Relaxed surfaces of Ta2Se (P4/nmm)

Miller indices refer to the conventional cell with roughly a = 3.4 Å, c = 9.8 Å. A slab's termination, or an adsorbate's site, needn't be the most stable one. Unless it was free, the lattice is the bulk crystal's, which may come from another functional.

A (001) slab (2 Se and 4 Ta atoms), relaxed in RPBE:
6
Lattice="3.3705 0 0 0 3.3705 0 0 0 22.1965" pbc="T T F"
Se 0.843 0.843 7.394
Ta 2.528 2.528 8.67
Ta 0.843 0.843 10.316
Ta 2.528 2.528 11.881
Ta 0.843 0.843 13.526
Se 2.528 2.528 14.803

A (001) slab with H added as an adsorbate (1 H, 8 Se and 16 Ta atoms), relaxed in RPBE with the first 12 atoms held:
25
Lattice="6.741 0 0 0 6.741 0 0 0 22.1965" pbc="T T F"
Se 0.843 0.843 6.144
Se 4.213 0.843 6.144
Se 0.843 4.213 6.144
Se 4.213 4.213 6.144
Ta 2.528 2.528 7.42
Ta 5.898 2.528 7.42
Ta 2.528 5.898 7.42
Ta 5.898 5.898 7.42
Ta 0.843 0.843 9.066
Ta 4.213 0.843 9.066
Ta 0.843 4.213 9.066
Ta 4.213 4.213 9.066
Ta 2.519 2.519 10.634
Ta 5.908 2.519 10.634
Ta 2.519 5.908 10.634
Ta 5.908 5.908 10.634
Ta 4.213 4.213 12.218
Ta 4.213 0.843 12.289
Ta 0.843 4.213 12.289
Ta 0.843 0.843 12.468
Se 2.561 2.561 13.55
Se 5.865 2.561 13.55
Se 2.561 5.865 13.55
Se 5.865 5.865 13.55
H 0.843 0.843 14.281

A (001) slab with H added as an adsorbate (1 H, 8 Se and 16 Ta atoms), relaxed in RPBE with the first 12 atoms held:
25
Lattice="6.741 0 0 0 6.741 0 0 0 22.1965" pbc="T T F"
Se 0.843 0.843 6.144
Se 4.213 0.843 6.144
Se 0.843 4.213 6.144
Se 4.213 4.213 6.144
Ta 2.528 2.528 7.42
Ta 5.898 2.528 7.42
Ta 2.528 5.898 7.42
Ta 5.898 5.898 7.42
Ta 0.843 0.843 9.066
Ta 4.213 0.843 9.066
Ta 0.843 4.213 9.066
Ta 4.213 4.213 9.066
Ta 2.589 2.528 10.629
Ta 5.838 2.528 10.629
Ta 2.527 5.898 10.649
Ta 5.9 5.898 10.649
H 0.843 2.528 11.391
Ta 0.843 0.819 12.324
Ta 4.213 0.841 12.301
Ta 0.843 4.236 12.324
Ta 4.213 4.215 12.301
Se 2.548 2.528 13.618
Se 5.878 2.528 13.618
Se 2.533 5.898 13.594
Se 5.894 5.898 13.594

A (001) slab with OH added as an adsorbate (1 H, 1 O, 8 Se and 16 Ta atoms), relaxed in RPBE with the first 12 atoms held:
26
Lattice="6.741 0 0 0 6.741 0 0 0 22.1965" pbc="T T F"
Se 0.843 0.843 6.144
Se 4.213 0.843 6.144
Se 0.843 4.213 6.144
Se 4.213 4.213 6.144
Ta 2.528 2.528 7.42
Ta 5.898 2.528 7.42
Ta 2.528 5.898 7.42
Ta 5.898 5.898 7.42
Ta 0.843 0.843 9.066
Ta 4.213 0.843 9.066
Ta 0.843 4.213 9.066
Ta 4.213 4.213 9.066
Ta 2.503 2.503 10.63
Ta 5.918 2.509 10.628
Ta 2.509 5.918 10.628
Ta 5.923 5.923 10.631
Ta 4.212 4.212 12.178
Ta 4.209 0.846 12.278
Ta 0.845 4.208 12.279
Ta 0.84 0.84 12.577
Se 2.602 2.602 13.524
Se 5.819 2.606 13.529
Se 2.606 5.82 13.529
Se 5.824 5.825 13.522
O 0.928 0.935 14.753
H 0.378 0.322 15.265

A (001) slab with S added as an adsorbate (1 S, 8 Se and 16 Ta atoms), relaxed in RPBE with the first 12 atoms held:
25
Lattice="6.741 0 0 0 6.741 0 0 0 22.1965" pbc="T T F"
Se 0.843 0.843 6.144
Se 4.213 0.843 6.144
Se 0.843 4.213 6.144
Se 4.213 4.213 6.144
Ta 2.528 2.528 7.42
Ta 5.898 2.528 7.42
Ta 2.528 5.898 7.42
Ta 5.898 5.898 7.42
Ta 0.843 0.843 9.066
Ta 4.213 0.843 9.066
Ta 0.843 4.213 9.066
Ta 4.213 4.213 9.066
Ta 2.516 2.516 10.633
Ta 5.911 2.516 10.633
Ta 2.516 5.911 10.633
Ta 5.911 5.911 10.633
Ta 4.213 4.213 12.175
Ta 4.214 0.844 12.313
Ta 0.844 4.214 12.313
Ta 0.843 0.843 12.51
Se 2.56 2.56 13.569
Se 5.868 2.56 13.568
Se 2.56 5.868 13.568
Se 5.867 5.867 13.567
S 0.843 0.843 15.167

A (001) slab with S added as an adsorbate (1 S, 8 Se and 16 Ta atoms), relaxed in RPBE with the first 12 atoms held:
25
Lattice="6.741 0 0 0 6.741 0 0 0 22.1965" pbc="T T F"
Se 0.843 0.843 6.144
Se 4.213 0.843 6.144
Se 0.843 4.213 6.144
Se 4.213 4.213 6.144
Ta 2.528 2.528 7.42
Ta 5.898 2.528 7.42
Ta 2.528 5.898 7.42
Ta 5.898 5.898 7.42
Ta 0.843 0.843 9.066
Ta 4.213 0.843 9.066
Ta 0.843 4.213 9.066
Ta 4.213 4.213 9.066
Ta 2.528 2.528 10.643
Ta 5.898 2.527 10.632
Ta 2.528 5.899 10.632
Ta 5.899 5.898 10.588
Ta 0.791 0.792 12.312
Ta 4.264 0.792 12.313
Ta 0.792 4.264 12.308
Ta 4.264 4.264 12.309
Se 2.528 2.528 13.513
Se 5.899 2.529 13.568
Se 2.527 5.897 13.567
Se 5.897 5.904 13.795
S 5.888 5.944 15.977
